Relaxed crystal structures

LiNbO3 (R-3c), relaxed in B3LYP:
{"group": "R-3c", "cell": {"a": 5.194, "c": 13.792}, "sites": [["Li", "6a", 0, 0, 0.25], ["Nb", "6b", 0, 0, 0], ["O", "18e", 0.3794, 0, 0.25]]}

LiTaO3 (R-3c), relaxed in B3LYP:
{"group": "R-3c", "cell": {"a": 5.196, "c": 13.82}, "sites": [["Li", "6a", 0, 0, 0.25], ["Ta", "6b", 0, 0, 0], ["O", "18e", 0.3789, 0, 0.25]]}

NaTaO3 (R-3c), relaxed in B3LYP:
{"group": "R-3c", "cell": {"a": 5.523, "c": 13.693}, "sites": [["Na", "6a", 0, 0, 0.25], ["Ta", "6b", 0, 0, 0], ["O", "18e", 0.438, 0, 0.25]]}

KNbO3 (Pm-3m), relaxed in B3LYP:
{"group": "Pm-3m", "cell": {"a": 4.014}, "sites": [["K", "1a", 0, 0, 0], ["Nb", "1b", 0.5, 0.5, 0.5], ["O", "3c", 0, 0.5, 0.5]]}

NaNbO3 (R-3c), relaxed in B3LYP:
{"group": "R-3c", "cell": {"a": 5.517, "c": 13.67}, "sites": [["Na", "6a", 0, 0, 0.25], ["Nb", "6b", 0, 0, 0], ["O", "18e", 0.4377, 0, 0.25]]}

CaTiO3 (R-3c), relaxed in B3LYP:
{"group": "R-3c", "cell": {"a": 5.449, "c": 13.282}, "sites": [["Ca", "6a", 0, 0, 0.25], ["Ti", "6b", 0, 0, 0], ["O", "18e", 0.4315, 0, 0.25]]}
